Relaxed structures: Pt3Y on amorphous SiO2

The learned potential PET-MAD made the oxide and the electrode by melting and quenching. DFT then relaxed the atoms toward forces of 0.1 eV/Å.

A periodic stack of oxide and electrode (O68Pt47Si34Y15), relaxed in r2SCAN:
164
Lattice="10.5 0 0 0 10.5 0 0 0 24.5907" pbc="T T T"
O 9.281 2.671 0.317
Si 6.853 4.819 0.271
Si 4.066 5.933 0.425
O 5.731 9.57 0.511
O 3.27 4.515 0.585
O 8.284 9.815 0.645
O 5.605 5.681 0.742
Si 4.42 0.019 0.801
O 0.946 5.512 0.917
Si 0.557 7.085 0.854
O 9.43 7.135 0.859
O 3.171 9.541 1.085
O 1.226 2.818 1.165
Si 1.887 4.299 1.404
O 7.964 4.878 1.44
Si 10.22 2.316 1.581
O 3.567 6.943 1.564
O 10.059 0.728 1.981
Si 8.616 6.258 1.961
O 1.29 7.979 2.012
O 4.54 1.05 2.077
Si 2.892 8.307 2.088
Si 8.598 10.457 2.109
O 7.602 1.193 2.459
O 7.413 7.114 2.599
O 9.726 3.254 2.796
O 2.136 4.381 3.006
O 9.784 6.004 3.028
O 5.964 3.032 3.229
O 8.349 9.409 3.336
Si 4.782 1.882 3.456
O 3.6 8.747 3.474
Si 7.125 1.984 3.78
Si 7.589 8.05 3.909
O 3.418 2.397 4.152
Si 9.743 3.275 4.413
Si 2.214 3.502 4.354
O 5.882 1.074 4.512
O 6.076 8.223 4.5
Si 9.864 6.226 4.631
O 8.378 2.374 4.742
O 0.786 2.773 4.736
Si 4.434 8.287 4.813
O 0.916 6.602 4.905
O 8.666 7.316 4.916
O 9.524 4.7 5.139
O 3.627 6.915 5.223
O 2.533 4.558 5.566
Si 2.242 6.263 5.858
O 4.306 9.372 5.994
Y 5.967 0.135 6.985
Y 2.631 3.847 7.835
Pt 1.457 6.62 7.923
Y 3.043 9.062 7.876
Pt 7.933 8.873 7.978
Pt 1.648 0.89 8.114
Pt 8.183 4.252 8.086
Pt 0.054 9.192 8.14
Pt 9.36 6.649 8.154
Pt 5.428 4.315 8.251
Pt 4.198 1.631 8.531
Pt 6.712 6.567 8.523
Pt 3.994 6.424 8.878
Y 9.582 1.574 8.985
Pt 6.761 2.258 8.959
Pt 0.141 4.453 9.022
Pt 5.443 8.788 9.217
Pt 7.401 10.442 9.95
Pt 1.764 2.491 10.22
Pt 1.129 10.086 10.471
Pt 4.313 3.702 10.59
Y 9.314 8.185 10.595
Y 7.581 4.857 10.688
Pt 3.225 8.379 10.709
Y 2.016 5.561 10.954
Y 4.978 0.773 11.228
Pt 5.043 6.237 11.358
Pt 7.871 2.007 11.516
Pt 10.228 3.479 11.566
Pt 1.085 8.147 12.343
Pt 7.601 9.717 12.396
Pt 9.849 6.03 12.482
Pt 2.932 2.539 12.594
Pt 5.041 8.657 12.588
Pt 7.221 7.002 12.736
Pt 2.728 10.293 12.715
Y 10.192 0.645 12.792
Pt 3.122 6.629 13.318
Pt 8.322 3.962 13.424
Y 5.166 4.297 13.557
Pt 9.285 8.29 13.864
Pt 7.372 1.481 14.011
Y 1.085 4.239 14.026
Pt 4.462 1.17 14.333
Pt 1.704 1.361 14.735
Pt 6.227 9.672 14.696
Pt 5.243 7.071 14.943
Pt 1.08 7.165 14.967
Pt 7.955 6.058 15.214
Y 3.282 9.067 15.203
Pt 0.328 9.787 15.47
Pt 7.031 3.646 15.819
Pt 3.157 5.582 15.883
Pt 4.382 3.309 16.099
Pt 9.627 4.001 16.066
Pt 6.098 1.228 16.391
Y 9.144 1.24 16.356
Pt 1.748 3.37 16.492
Pt 9.521 7.794 16.564
Pt 6.978 8.321 16.775
Y 5.811 5.7 17.233
Y 0.726 5.816 17.45
O 7.645 0.654 17.977
O 9.775 1.544 18.858
Si 7.108 8.225 19.007
O 2.155 1.574 19.128
Si 8.178 1.268 19.337
O 6.536 6.638 19.299
O 4.855 2.145 19.451
Si 0.631 1.722 19.717
O 7.447 2.678 19.713
O 1.627 5.601 19.695
Si 3.416 1.889 20.128
O 6.17 9.194 20.094
O 8.346 8.324 20.221
Si 5.981 2.944 20.316
O 5.672 4.538 20.28
O 0.49 3.226 20.389
O 8.092 0.414 20.733
Si 1.701 4.228 20.727
Si 6.535 5.847 20.706
O 0.578 0.538 20.801
O 3.029 3.337 20.798
Si 1.949 6.568 21.042
O 3.462 7.067 20.987
O 8.019 5.364 21.14
Si 7.475 9.434 21.076
O 3.611 0.767 21.269
O 0.996 7.806 21.36
O 5.859 6.804 21.831
O 5.786 2.481 21.866
O 1.731 5.249 22.006
Si 4.422 7.422 22.254
Si 0.545 0.323 22.383
O 8.212 2.652 22.542
O 4.288 9.016 22.525
Si 8.749 5.571 22.575
O 9.371 7.033 22.601
Si 0.086 8.049 22.698
O 7.25 9.245 22.71
O 10.047 9.583 22.708
Si 3.52 10.448 22.655
O 1.945 10.273 22.942
O 0.201 1.783 22.991
O 9.877 4.446 22.956
Si 6.745 2.38 23.151
Si 9.581 2.892 23.339
O 7.546 5.557 23.624
O 3.904 6.609 23.554
O 6.801 0.972 23.853
O 4.094 0.744 23.96
O 0.981 7.707 24.003
Si 7.044 9.939 24.183
O 6.343 3.386 24.349

A periodic stack of oxide and electrode (O68Pt47Si34Y15), relaxed in r2SCAN:
164
Lattice="10.5 0 0 0 10.5 0 0 0 26.4422" pbc="T T T"
O 7.732 6.43 0.167
O 6.145 4.25 0.351
Si 4.159 7.342 0.483
Si 5.886 2.696 0.723
O 7.358 2.031 0.897
O 10.012 2.795 0.898
Si 0.922 3.619 1.015
O 7.894 8.963 0.996
Si 6.657 5.617 1.059
O 5.367 6.575 1.233
O 2.203 2.674 1.338
O 3.49 8.327 1.561
Si 8.78 2.078 1.693
O 9.229 0.551 1.976
O 4.862 2.591 1.988
O 3.307 0.427 2.068
O 0.723 4.671 2.226
Si 3.353 2.028 2.278
Si 8.565 9.612 2.308
O 7.401 5.226 2.443
Si 3.164 9.435 2.671
O 9.674 8.552 2.801
O 8.447 2.854 3.082
O 1.666 9.168 3.179
O 7.468 9.855 3.481
Si 8.039 4.324 3.633
Si 0.494 5.17 3.747
Si 0.452 8.289 3.748
O 3.05 2.401 3.821
O 0.836 6.741 3.791
O 4.17 9.324 3.939
O 9.433 4.963 4.179
O 5.386 6.417 4.383
O 1.576 4.431 4.704
O 6.859 4.193 4.761
O 0.707 0.818 4.932
Si 2.777 3.412 5.056
Si 7.302 9.79 5.092
O 0.065 8.775 5.25
Si 5.553 5.015 5.27
O 4.191 4.16 5.388
O 5.887 0 5.511
O 7.145 8.21 5.496
Si 4.428 9.758 5.473
Si 5.827 7.305 5.706
Si 10.24 10.266 5.765
O 8.634 10.462 5.776
O 3.148 0.03 6.062
Si 1.806 0.94 6.184
O 2.292 2.472 6.305
O 4.649 8.315 6.283
O 5.877 5.942 6.635
O 0.643 0.134 7.154
Y 4.402 7.748 8.793
Pt 9.485 7.21 9.064
Pt 1.644 7.103 9.4
Y 0.108 9.721 9.371
Pt 0.067 4.81 9.487
Pt 5.356 10.282 9.599
Pt 8.941 2.707 9.753
Pt 7.119 8.04 9.879
Pt 1.126 2.337 10.028
Pt 2.842 9.658 10.186
Pt 7.793 0.203 10.283
Pt 7.968 5.197 10.293
Y 2.749 4.619 10.457
Pt 3.661 1.589 10.663
Y 6.25 2.736 10.711
Pt 5.483 5.968 10.681
Pt 10.017 0.853 11.57
Pt 3.176 7.402 11.564
Y 10.414 6.769 11.72
Y 5.588 9.049 12.136
Pt 8.828 9.092 12.118
Y 9.72 3.541 12.238
Pt 1.158 9.249 12.244
Pt 1.817 1.645 12.629
Pt 7.437 6.813 12.572
Pt 4.105 3.482 12.682
Pt 7.501 1.301 12.903
Pt 4.613 0.927 13.21
Pt 6.835 4.173 13.182
Pt 2.018 5.417 13.182
Pt 4.741 6.018 13.209
Pt 9.004 5.385 14.295
Pt 9.961 7.936 14.435
Y 2.602 8.088 14.42
Pt 7.452 8.938 14.38
Y 10.088 0.244 14.525
Pt 2.566 0.484 14.849
Pt 8.726 2.818 14.876
Y 1.68 3.199 14.964
Pt 4.994 9.551 15.14
Y 5.457 2.756 15.254
Pt 3.657 5.348 15.487
Y 6.374 6.586 15.47
Pt 7.28 0.694 15.619
Pt 0.855 5.968 15.649
Pt 9.029 6.609 16.853
Pt 0.892 1.045 16.997
Pt 10.371 3.721 16.984
Pt 0.38 8.716 16.957
Pt 7.737 4.129 17.065
Pt 2.999 9.807 17.142
Pt 3.394 2.055 17.208
Pt 2.584 7.171 17.331
Pt 8.841 1.592 17.441
Pt 5.436 0.363 17.59
Pt 2.378 4.442 17.58
Pt 5.124 8.23 17.641
Y 8.057 9.218 17.568
Pt 5.065 4.255 17.734
Pt 6.731 6.291 18.216
Y 6.639 2.295 19
O 10.479 6.433 18.993
Si 1.028 7.893 19.178
Y 3.896 6.221 19.462
O 1.545 1.363 19.846
O 2.326 9.196 19.769
O 0.957 4.054 20.149
Si 0.475 5.613 20.27
O 10.407 8.496 20.319
O 1.801 6.579 20.512
Si 2.197 0.049 20.613
Si 0.892 2.556 20.725
O 9.86 2.148 20.991
O 3.496 0.801 21.367
O 7.335 1.862 21.374
O 9.769 5.556 21.399
Si 10.399 9.227 21.727
O 9.025 10.136 21.699
Si 8.854 1.208 21.785
O 4.469 6.012 21.778
O 1.174 10.218 21.875
O 7.266 6.527 22.014
O 4.119 3.44 22.142
O 1.689 2.56 22.167
Si 3.211 2.062 22.366
Si 8.554 5.588 22.432
O 7.848 4.151 22.676
Si 5.794 6.575 22.659
Si 7.405 2.642 22.884
Si 4.157 4.829 22.972
O 10.334 8.31 23.057
O 5.417 8.047 23.171
O 8.678 1.727 23.341
O 6.098 2.411 23.75
O 5.512 5.364 23.76
O 9.132 6.118 23.849
O 3.592 1.615 23.881
O 2.93 4.912 24.011
Si 10.196 7.27 24.27
O 5.522 10.386 24.359
Si 5.065 1.412 24.507
O 1.128 6.633 24.63
Si 5.683 8.808 24.576
O 7.193 8.464 24.991
Si 2.109 5.544 25.282
O 9.638 7.966 25.634
O 4.669 8.264 25.7
O 5.074 1.892 26.032
O 1.264 4.403 26.075
Si 8.125 7.947 26.198
O 3.111 6.255 26.339

A periodic stack of oxide and electrode (O68Pt47Si34Y15), relaxed in r2SCAN:
164
Lattice="10.5 0 0 0 10.5 0 0 0 27.3851" pbc="T T T"
O 5.421 2.114 0.112
O 8.311 8.912 0.849
Si 9.713 8.103 0.905
Si 6.834 9.503 1.04
O 3.302 0.922 1.086
Si 5.986 1.954 1.615
O 0.174 9.18 1.596
O 6.745 0.522 1.693
O 9.968 6.732 1.758
O 6.2 8.393 2.011
O 6.635 3.381 2.158
O 1.113 0.905 2.261
O 2.111 6.592 2.343
O 4.342 4.992 2.422
Si 2.687 1.274 2.573
O 4.697 2.233 2.677
Si 0.166 10.246 2.78
Si 0.578 6.233 2.856
Si 5.251 3.782 3.016
O 0.507 4.633 3.112
Si 3.471 6.186 3.152
O 9.216 0.316 3.323
O 2.294 2.721 3.272
O 4.475 7.401 3.508
Si 5.982 7.976 3.53
O 3.275 0.197 3.665
Si 0.992 3.374 4.017
O 0.79 9.567 4.1
O 10.13 2.524 4.297
O 0.202 6.935 4.262
O 7.01 6.921 4.269
O 6.24 9.321 4.412
Si 9.153 1.285 4.642
O 5.459 4.069 4.565
O 2.916 5.708 4.563
O 7.623 1.693 5.039
Si 3.575 0.174 5.265
O 4.738 1.329 5.409
O 1.565 3.72 5.504
Si 0.714 9.932 5.661
O 9.922 0.481 5.917
Si 2.413 5.039 5.932
Si 7.373 6.732 5.865
Si 0.078 7.002 5.878
O 2.102 0.224 5.999
Si 6.255 1.577 5.995
Si 5.91 9.339 6.006
O 4.286 9.362 5.97
Si 5.408 4.332 6.183
O 8.971 6.662 6.16
O 6.49 5.515 6.433
O 0.373 8.531 6.391
O 1.246 6.045 6.51
O 3.859 4.648 6.628
O 6.558 0.141 6.744
O 6.736 8.077 6.665
O 6.077 2.969 6.785
Y 9.98 1.219 8.592
Y 7.091 8.61 9.132
Pt 2.457 6.369 9.505
Pt 4.275 9.806 9.491
Pt 1.906 0.577 9.553
Pt 4.172 2.054 9.609
Pt 6.709 3.133 9.669
Pt 9.36 3.611 9.699
Pt 4.598 4.75 9.745
Pt 10.424 6.07 9.717
Pt 7.556 5.73 9.784
Pt 0.473 8.718 9.756
Pt 4.918 7.308 10.212
Pt 6.393 0.555 10.366
Y 1.966 3.803 10.519
Pt 8.938 10.35 10.686
Pt 8.826 7.737 11.134
Pt 0.229 1.759 11.326
Pt 2.578 8.318 11.289
Y 3.548 0.439 11.945
Pt 5.057 3.239 11.914
Pt 9.265 5.189 11.902
Y 7.925 2.526 12.066
Pt 3.463 5.895 12.186
Y 6.363 5.875 12.297
Pt 0.651 9.787 12.309
Pt 4.644 8.274 12.929
Y 7.317 9.51 12.907
Pt 0.426 3.664 13.178
Y 0.94 6.814 13.164
Pt 5.627 1.256 13.631
Pt 2.994 3.776 13.644
Pt 9.574 1.039 13.845
Pt 8.592 6.973 13.785
Pt 1.751 1.415 13.893
Pt 8.599 4.277 14.387
Pt 5.774 3.857 14.455
Pt 2.442 9.369 14.545
Pt 10.072 9.03 14.78
Y 4.018 6.36 15.068
Pt 5.124 9.605 15.125
Y 7.624 1.864 15.675
Y 3.876 1.964 15.72
Pt 7.503 8.575 15.654
Pt 6.878 5.857 15.753
Y 0.639 3.438 15.928
Pt 1.45 7.388 16.061
Pt 0.885 0.253 16.286
Pt 9.383 6.735 16.382
Pt 5.488 7.735 17.204
Pt 8.815 4.269 17.439
Y 3.174 9.359 17.429
Pt 6.312 10.334 17.426
Y 9.181 9.515 17.588
Pt 0.791 5.483 17.712
Pt 3.352 6.304 17.748
Pt 9.907 1.812 17.877
Pt 2.887 3.787 17.929
Y 5.803 4.594 17.863
Pt 2.044 1.435 18.197
Pt 4.676 1.738 18.306
Pt 7.311 2.097 18.302
O 9.667 9.263 19.87
O 2.102 8.712 20.454
O 7.616 7.787 20.712
Si 0.616 9.288 20.783
O 0.783 0.361 21.027
O 4.865 8.407 21.005
O 3.204 6.429 21.174
Si 8.795 8.774 21.239
O 5.771 5.934 21.345
Si 3.298 8.029 21.356
Si 6.18 7.52 21.465
O 1.483 2.727 21.892
O 10.28 8.421 21.927
O 3.786 4.075 22.047
Si 4.315 5.59 22.017
Si 0.982 1.262 22.328
O 8.083 9.747 22.344
Si 2.368 3.749 22.776
O 3.038 8.34 22.941
O 6.483 7.878 23.027
O 1.533 5.104 23.15
O 1.941 0.486 23.437
O 10.192 1.208 23.37
O 4.395 6.198 23.534
Si 7.347 9.095 23.669
O 2.706 3.037 24.183
Si 3.598 7.455 24.206
Si 0.69 0.531 24.518
O 10.455 6.775 24.493
O 6.337 10.066 24.49
Si 1.221 5.762 24.616
O 8.465 8.496 24.676
O 0.311 9.558 25.045
O 2.426 6.756 25.078
Si 9.96 8.163 25.2
O 4.44 8.399 25.208
Si 1.883 3.021 25.575
O 1.105 4.469 25.643
O 0.938 1.675 25.656
Si 5.227 9.743 25.654
O 4.16 0.446 25.945
O 3.006 2.813 26.712
O 10.046 7.782 26.761
O 6.037 9.492 27.031
Si 3.936 1.555 27.124
